Relaxed structures from a DFT study of interstitial Fe at the 90° Shockley partial in Si (Fd-3m)

They can include metastable forms and reference structures, such as a clean host or a free molecule. Learned potentials proposed many of the starting structures, and made any amorphous part.

The defect in the dipole's cell (FeSi576, net moment 2 μB), relaxed in r2SCAN:
577
Lattice="18.8602 -18.9094 0.0129 21.0645 18.9094 -0.0214 0 0 15.3992" pbc="T T T"
Si 19.64 -16.15 0.02
Si 21.828 -15.349 0.02
Si 15.072 -12.993 0.014
Si 21.737 -12.992 0.014
Si 17.294 -12.201 0.016
Si 23.922 -12.163 0.012
Si 10.551 -9.861 0.017
Si 17.263 -9.836 0.012
Si 23.898 -9.822 0.008
Si 19.489 -9.052 0.011
Si 19.521 -6.691 0.011
Si 26.126 -6.704 -0.001
Si 8.259 -5.883 0.01
Si 15.071 -5.895 0.005
Si 21.749 -5.903 0.007
Si 28.338 -5.942 0.02
Si 28.384 -3.6 0.027
Si 15.17 -3.529 0.004
Si 21.856 -3.544 0.006
Si 3.677 -2.757 0.021
Si 17.444 -2.756 0.004
Si 24.093 -2.756 -0.003
Si 17.743 -0.406 0.012
Si 1.079 0.396 0.032
Fe 29.493 1.139 0.039
Si 20.264 2.747 0.005
Si 34.018 2.711 0.015
Si 7.34 2.79 0.002
Si 13.745 2.894 0.016
Si 22.516 3.542 0.004
Si 15.955 3.605 0.006
Si 36.226 3.552 0.003
Si 16.016 5.94 0.009
Si 22.619 5.901 0.003
Si 29.366 5.861 0.022
Si 31.622 6.647 0.001
Si 18.226 6.711 0.003
Si 24.864 6.674 0.006
Si 24.893 9.043 0.003
Si 11.643 9.062 -0.01
Si 18.247 9.058 0.006
Si 13.848 9.826 0.025
Si 20.455 9.849 -0.001
Si 27.128 9.828 0.014
Si 20.419 12.205 -0.002
Si 27.102 12.204 0.001
Si 16.016 12.945 -0.007
Si 22.629 12.995 -0.004
Si 22.533 15.354 -0.005
Si 18.097 16.135 -0.007
Si 3.345 -0.398 0.082
Si 7.629 0.427 0.072
Si 29.361 3.477 0.06
Si 13.824 12.159 0.057
Si 30.592 -2.868 0.158
Si 13.35 0.612 0.263
Si 31.107 -0.645 0.717
Si 11.136 0.616 1.254
Si 33.323 -0.583 1.68
Si 11.72 -3.424 1.806
Si 10.579 2.867 1.76
Si 16.323 -16.144 1.943
Si 18.524 -15.345 1.945
Si 18.423 -12.988 1.939
Si 25.024 -12.96 1.923
Si 13.906 -12.246 1.94
Si 20.63 -12.199 1.937
Si 13.898 -9.856 1.931
Si 20.597 -9.843 1.933
Si 27.187 -9.821 1.907
Si 16.137 -9.058 1.94
Si 29.405 -9.096 1.926
Si 9.432 -9.041 1.944
Si 22.806 -9.044 1.934
Si 29.401 -6.776 1.934
Si 16.169 -6.683 1.941
Si 22.834 -6.694 1.932
Si 9.435 -6.636 1.931
Si 18.416 -5.906 1.937
Si 25.049 -5.914 1.925
Si 11.687 -5.823 1.869
Si 25.14 -3.562 1.926
Si 4.831 -3.535 1.95
Si 18.521 -3.542 1.939
Si 33.737 -2.879 1.932
Si 20.774 -2.752 1.928
Si 14.058 -2.701 1.908
Si 27.636 -0.452 1.889
Si 21.058 -0.401 1.908
Si 23.335 0.388 1.857
Si 37.704 0.404 1.918
Si 23.628 2.738 1.916
Si 4.075 2.76 1.935
Si 16.969 2.755 1.935
Si 32.765 3.402 1.936
Si 19.196 3.546 1.931
Si 25.924 3.482 1.919
Si 6.226 3.607 1.905
Si 12.713 3.73 1.921
Si 32.735 5.81 1.925
Si 19.298 5.902 1.928
Si 25.991 5.862 1.919
Si 12.735 6.037 1.93
Si 14.95 6.739 1.934
Si 21.522 6.697 1.927
Si 8.342 6.766 1.862
Si 28.267 9.031 1.938
Si 14.953 9.067 1.945
Si 21.555 9.057 1.926
Si 17.151 9.849 1.93
Si 23.78 9.845 1.925
Si 17.114 12.192 1.929
Si 23.754 12.21 1.924
Si 19.306 12.99 1.924
Si 25.977 13.008 1.927
Si 19.206 15.34 1.917
Si 21.392 16.143 1.917
Si 21.077 18.502 1.928
Si 31.593 -6.01 2.023
Si 27.357 -2.801 1.951
Si 7.055 -2.706 1.957
Si 14.531 -0.373 2.009
Si 4.476 0.413 2.002
Si 16.749 0.401 1.959
Si 30.457 2.634 2.018
Si 28.249 6.631 1.966
Si 31.569 -3.686 2.094
Si 6.79 -0.34 2.108
Si 29.839 0.31 2.373
Si 11.234 -0.342 3.463
Si 34.254 0.343 3.693
Si 9.468 3.682 3.695
Si 26.089 -9.071 3.839
Si 12.777 -9.031 3.847
Si 26.092 -6.744 3.85
Si 12.793 -6.631 3.825
Si 24.077 -2.761 3.846
Si 10.659 -2.648 3.754
Si 24.305 -0.407 3.82
Si 36.564 -0.414 3.791
Si 1.099 0.404 3.849
Si 26.526 0.365 3.771
Si 34 2.708 3.838
Si 13.686 2.782 3.827
Si 22.527 3.539 3.841
Si 36.219 3.535 3.843
Si 22.63 5.903 3.845
Si 9.45 6.006 3.764
Si 24.877 6.68 3.841
Si 24.91 9.058 3.844
Si 20.411 12.195 3.849
Si 27.145 12.253 3.847
Si 22.618 12.985 3.846
Si 22.516 15.342 3.842
Si 18.103 16.148 3.841
Si 19.646 -16.146 3.871
Si 21.831 -15.343 3.871
Si 15.068 -13.009 3.861
Si 21.734 -12.993 3.863
Si 17.291 -12.212 3.863
Si 23.926 -12.196 3.858
Si 10.548 -9.872 3.864
Si 23.89 -9.853 3.855
Si 17.264 -9.847 3.86
Si 19.489 -9.06 3.858
Si 19.522 -6.7 3.856
Si 28.307 -6.04 3.854
Si 15.055 -5.869 3.864
Si 21.746 -5.906 3.855
Si 8.321 -5.803 3.864
Si 28.327 -3.733 3.866
Si 21.851 -3.55 3.85
Si 34.81 -3.604 3.88
Si 15.129 -3.492 3.869
Si 8.309 -3.388 3.855
Si 3.652 -2.766 3.865
Si 17.423 -2.743 3.865
Si 3.331 -0.406 3.872
Si 17.728 -0.393 3.918
Si 13.432 0.425 3.901
Si 20.001 0.396 3.866
Si 20.276 2.748 3.852
Si 26.998 2.69 3.874
Si 7.295 2.892 3.857
Si 15.903 3.553 3.856
Si 29.364 5.802 3.907
Si 15.993 5.905 3.858
Si 31.611 6.633 3.854
Si 18.208 6.689 3.852
Si 11.643 6.772 3.852
Si 18.236 9.039 3.85
Si 11.638 9.091 3.859
Si 13.856 9.815 3.878
Si 20.444 9.839 3.851
Si 27.149 9.861 3.854
Si 13.84 12.138 3.91
Si 16.016 12.961 3.862
Si 30.457 -2.863 4.025
Si 29.339 3.393 3.952
Si 7.701 0.601 4.125
Si 29.886 -0.622 4.584
Si 9.906 0.606 5.124
Si 27.677 -0.619 5.542
Si 10.446 2.85 5.628
Si 11.71 -3.434 5.739
Si 33.414 -0.43 5.723
Si 37.694 0.396 5.712
Si 8.356 6.746 5.714
Si 21.099 18.51 5.747
Si 16.304 -16.154 5.793
Si 18.51 -15.357 5.796
Si 18.414 -12.998 5.792
Si 25.022 -12.946 5.796
Si 13.941 -12.206 5.785
Si 20.622 -12.209 5.79
Si 20.587 -9.854 5.787
Si 13.915 -9.83 5.771
Si 27.194 -9.83 5.759
Si 22.794 -9.062 5.78
Si 29.399 -9.067 5.794
Si 9.43 -9.047 5.789
Si 16.151 -9.047 5.782
Si 16.181 -6.68 5.778
Si 22.815 -6.717 5.781
Si 29.396 -6.745 5.802
Si 9.433 -6.646 5.786
Si 31.6 -6.001 5.842
Si 18.426 -5.905 5.78
Si 25.025 -5.948 5.775
Si 11.681 -5.831 5.763
Si 4.815 -3.551 5.781
Si 25.083 -3.614 5.779
Si 18.533 -3.547 5.778
Si 27.29 -2.903 5.771
Si 20.783 -2.752 5.777
Si 33.7 -2.793 5.787
Si 7.025 -2.709 5.772
Si 14.019 -2.695 5.817
Si 21.066 -0.402 5.786
Si 4.314 0.407 5.825
Si 16.593 0.407 5.843
Si 23.304 0.402 5.764
Si 16.956 2.749 5.783
Si 4.078 2.771 5.784
Si 23.604 2.751 5.776
Si 19.191 3.539 5.774
Si 25.88 3.524 5.775
Si 32.86 3.509 5.789
Si 6.235 3.628 5.801
Si 12.659 3.583 5.754
Si 12.704 5.928 5.762
Si 19.296 5.899 5.776
Si 25.976 5.891 5.775
Si 32.785 5.882 5.776
Si 14.916 6.693 5.784
Si 21.523 6.688 5.771
Si 28.234 6.657 5.799
Si 14.937 9.033 5.798
Si 21.554 9.049 5.773
Si 28.26 9.045 5.782
Si 17.143 9.818 5.776
Si 23.78 9.833 5.771
Si 17.118 12.161 5.773
Si 23.748 12.199 5.768
Si 19.303 12.988 5.772
Si 25.969 12.995 5.77
Si 19.212 15.346 5.767
Si 21.4 16.146 5.768
Si 31.574 -3.678 5.893
Si 6.523 -0.374 5.885
Si 14.269 -0.334 5.946
Si 30.636 2.676 5.881
Si 31.236 0.374 6.188
Si 9.813 -0.374 7.31
Si 26.753 0.335 7.541
Si 10.408 -2.681 7.596
Si 24.44 -0.411 7.638
Si 34.51 0.37 7.617
Si 9.465 3.674 7.587
Si 9.442 5.997 7.641
Si 19.64 -16.15 7.722
Si 21.828 -15.349 7.721
Si 15.071 -12.996 7.716
Si 21.738 -12.992 7.715
Si 17.292 -12.202 7.718
Si 23.923 -12.163 7.712
Si 10.549 -9.864 7.716
Si 17.262 -9.837 7.713
Si 23.898 -9.822 7.708
Si 12.785 -9.052 7.698
Si 19.487 -9.053 7.711
Si 26.106 -9.041 7.685
Si 12.814 -6.666 7.675
Si 19.519 -6.692 7.711
Si 26.126 -6.701 7.699
Si 8.258 -5.883 7.709
Si 15.071 -5.896 7.705
Si 21.746 -5.903 7.707
Si 28.339 -5.935 7.722
Si 28.383 -3.59 7.729
Si 34.805 -3.632 7.687
Si 8.184 -3.51 7.699
Si 15.169 -3.529 7.704
Si 21.85 -3.544 7.708
Si 3.676 -2.757 7.721
Si 17.444 -2.756 7.704
Si 24.084 -2.754 7.7
Si 17.742 -0.406 7.712
Si 36.72 -0.41 7.67
Si 1.075 0.396 7.736
Si 19.981 0.398 7.692
Si 20.262 2.748 7.703
Si 27.023 2.694 7.664
Si 34.014 2.706 7.718
Si 7.34 2.79 7.702
Si 13.746 2.894 7.716
Si 29.332 3.434 7.736
Si 22.512 3.543 7.701
Si 36.224 3.549 7.708
Si 15.956 3.604 7.706
Si 29.361 5.831 7.716
Si 16.017 5.939 7.708
Si 22.618 5.902 7.701
Si 31.609 6.644 7.699
Si 11.646 6.739 7.682
Si 18.227 6.711 7.702
Si 24.863 6.677 7.702
Si 24.892 9.044 7.701
Si 11.643 9.061 7.69
Si 18.247 9.058 7.705
Si 13.849 9.822 7.723
Si 20.455 9.849 7.698
Si 27.128 9.829 7.708
Si 20.419 12.205 7.698
Si 27.102 12.204 7.698
Si 16.019 12.942 7.69
Si 22.628 12.994 7.696
Si 22.532 15.353 7.695
Si 18.101 16.135 7.691
Si 3.342 -0.399 7.784
Si 7.629 0.427 7.772
Si 13.826 12.155 7.754
Si 30.596 -2.857 7.854
Si 13.352 0.612 7.962
Si 31.141 -0.615 8.358
Si 11.137 0.615 8.953
Si 33.333 -0.606 9.38
Si 11.72 -3.424 9.505
Si 10.58 2.866 9.459
Si 16.32 -16.147 9.646
Si 18.522 -15.346 9.647
Si 18.422 -12.989 9.64
Si 25.024 -12.961 9.623
Si 13.896 -12.255 9.639
Si 20.629 -12.199 9.637
Si 13.893 -9.862 9.63
Si 20.597 -9.843 9.633
Si 27.187 -9.822 9.606
Si 16.132 -9.062 9.639
Si 29.404 -9.098 9.626
Si 9.431 -9.04 9.642
Si 22.805 -9.044 9.634
Si 29.399 -6.778 9.632
Si 16.167 -6.686 9.641
Si 22.834 -6.693 9.631
Si 9.435 -6.636 9.63
Si 18.414 -5.907 9.637
Si 25.049 -5.911 9.624
Si 11.687 -5.823 9.569
Si 25.139 -3.559 9.625
Si 4.831 -3.535 9.649
Si 18.519 -3.544 9.64
Si 33.747 -2.896 9.631
Si 20.77 -2.752 9.63
Si 14.058 -2.7 9.608
Si 21.046 -0.4 9.613
Si 27.602 -0.43 9.574
Si 23.316 0.391 9.564
Si 37.693 0.4 9.628
Si 23.619 2.74 9.615
Si 4.076 2.76 9.635
Si 16.97 2.756 9.636
Si 32.73 3.386 9.634
Si 19.198 3.546 9.633
Si 25.909 3.494 9.608
Si 6.227 3.606 9.605
Si 12.714 3.729 9.62
Si 32.72 5.801 9.621
Si 19.298 5.902 9.628
Si 25.987 5.87 9.618
Si 12.736 6.036 9.63
Si 14.951 6.738 9.634
Si 21.523 6.697 9.627
Si 8.342 6.765 9.562
Si 28.265 9.035 9.632
Si 14.954 9.065 9.644
Si 21.555 9.057 9.626
Si 17.152 9.849 9.63
Si 23.781 9.844 9.625
Si 17.114 12.193 9.63
Si 23.754 12.209 9.624
Si 19.306 12.989 9.624
Si 25.977 13.007 9.625
Si 19.205 15.34 9.618
Si 21.391 16.143 9.619
Si 21.07 18.501 9.634
Si 31.594 -6.019 9.716
Si 27.355 -2.788 9.654
Si 7.055 -2.707 9.657
Si 14.533 -0.373 9.709
Si 4.476 0.413 9.703
Si 16.751 0.401 9.661
Si 30.379 2.652 9.723
Si 28.247 6.638 9.65
Si 31.577 -3.697 9.78
Si 6.79 -0.34 9.807
Si 29.796 0.346 9.982
Si 11.235 -0.342 11.162
Si 34.218 0.331 11.412
Si 9.469 3.681 11.394
Si 26.089 -9.072 11.538
Si 12.776 -9.031 11.547
Si 26.093 -6.744 11.548
Si 12.792 -6.631 11.525
Si 24.077 -2.76 11.546
Si 10.659 -2.648 11.453
Si 24.3 -0.405 11.52
Si 36.543 -0.418 11.501
Si 1.098 0.403 11.55
Si 26.517 0.373 11.473
Si 33.977 2.701 11.537
Si 13.687 2.783 11.527
Si 22.529 3.54 11.546
Si 36.203 3.529 11.539
Si 22.63 5.904 11.547
Si 9.45 6.006 11.463
Si 24.878 6.68 11.544
Si 24.911 9.057 11.546
Si 20.411 12.194 11.549
Si 27.145 12.253 11.546
Si 22.618 12.984 11.547
Si 22.515 15.341 11.543
Si 18.101 16.146 11.543
Si 19.646 -16.147 11.57
Si 21.832 -15.343 11.571
Si 15.062 -13.013 11.559
Si 21.734 -12.993 11.562
Si 17.286 -12.215 11.562
Si 23.926 -12.196 11.557
Si 10.547 -9.871 11.562
Si 23.89 -9.853 11.555
Si 17.262 -9.85 11.559
Si 19.487 -9.062 11.558
Si 19.521 -6.701 11.556
Si 28.307 -6.04 11.553
Si 15.054 -5.87 11.564
Si 21.746 -5.906 11.555
Si 8.322 -5.803 11.564
Si 28.332 -3.732 11.56
Si 21.851 -3.55 11.55
Si 34.809 -3.608 11.587
Si 15.128 -3.492 11.569
Si 8.309 -3.388 11.554
Si 3.652 -2.768 11.565
Si 17.422 -2.743 11.566
Si 3.331 -0.407 11.572
Si 17.727 -0.393 11.622
Si 13.433 0.425 11.6
Si 20 0.396 11.574
Si 20.277 2.748 11.555
Si 26.982 2.701 11.564
Si 7.296 2.891 11.557
Si 15.904 3.554 11.556
Si 29.351 5.832 11.601
Si 15.994 5.906 11.558
Si 31.607 6.634 11.554
Si 18.209 6.689 11.552
Si 11.643 6.771 11.551
Si 18.236 9.04 11.551
Si 11.638 9.09 11.557
Si 13.856 9.814 11.577
Si 20.445 9.838 11.551
Si 27.149 9.861 11.552
Si 13.839 12.136 11.609
Si 16.015 12.959 11.565
Si 30.471 -2.88 11.709
Si 29.304 3.44 11.66
Si 7.703 0.601 11.824
Si 29.921 -0.623 12.162
Si 9.907 0.606 12.824
Si 27.731 -0.612 13.201
Si 10.446 2.85 13.328
Si 11.71 -3.433 13.439
Si 37.689 0.395 13.411
Si 8.356 6.746 13.413
Si 21.096 18.509 13.446
Si 16.299 -16.154 13.487
Si 18.507 -15.357 13.493
Si 18.413 -12.998 13.49
Si 25.023 -12.946 13.496
Si 13.935 -12.211 13.483
Si 20.622 -12.208 13.488
Si 20.588 -9.852 13.485
Si 13.913 -9.833 13.47
Si 27.194 -9.831 13.458
Si 22.796 -9.06 13.479
Si 29.399 -9.068 13.492
Si 9.431 -9.046 13.489
Si 16.149 -9.049 13.481
Si 16.18 -6.682 13.477
Si 22.819 -6.713 13.48
Si 29.396 -6.747 13.499
Si 9.434 -6.645 13.485
Si 31.599 -6.003 13.541
Si 18.426 -5.906 13.48
Si 25.03 -5.943 13.473
Si 11.681 -5.831 13.463
Si 4.816 -3.552 13.481
Si 25.096 -3.606 13.474
Si 18.534 -3.547 13.478
Si 27.307 -2.892 13.469
Si 20.784 -2.752 13.478
Si 33.694 -2.789 13.493
Si 7.025 -2.709 13.471
Si 14.018 -2.695 13.518
Si 21.073 -0.403 13.491
Si 33.37 -0.428 13.462
Si 4.316 0.407 13.523
Si 16.592 0.407 13.545
Si 23.315 0.402 13.471
Si 16.957 2.75 13.484
Si 30.599 2.685 13.55
Si 4.079 2.771 13.483
Si 23.61 2.752 13.481
Si 19.192 3.539 13.476
Si 25.888 3.517 13.478
Si 32.839 3.491 13.492
Si 6.236 3.628 13.5
Si 12.659 3.583 13.454
Si 12.703 5.928 13.462
Si 19.296 5.899 13.476
Si 25.976 5.887 13.481
Si 32.778 5.87 13.473
Si 14.916 6.695 13.484
Si 21.524 6.688 13.473
Si 28.227 6.668 13.499
Si 14.936 9.034 13.499
Si 21.555 9.049 13.473
Si 28.258 9.054 13.485
Si 17.143 9.818 13.477
Si 23.781 9.833 13.472
Si 17.117 12.161 13.476
Si 23.749 12.198 13.469
Si 19.302 12.988 13.473
Si 25.97 12.993 13.47
Si 19.21 15.345 13.469
Si 21.399 16.146 13.469
Si 31.572 -3.68 13.593
Si 6.525 -0.375 13.584
Si 14.268 -0.334 13.646
Si 31.15 0.383 13.85
Si 9.813 -0.374 15.009
Si 26.83 0.335 15.235
Si 10.407 -2.681 15.296
Si 24.475 -0.415 15.332
Si 34.506 0.378 15.322
Si 9.465 3.675 15.287
Si 9.442 5.997 15.34
Si 12.787 -9.05 15.397
Si 26.105 -9.042 15.384
Si 12.815 -6.665 15.374
Si 34.799 -3.628 15.391
Si 8.184 -3.51 15.398
Si 36.715 -0.41 15.368
Si 19.983 0.398 15.393
Si 27.043 2.692 15.373
Si 11.646 6.739 15.382
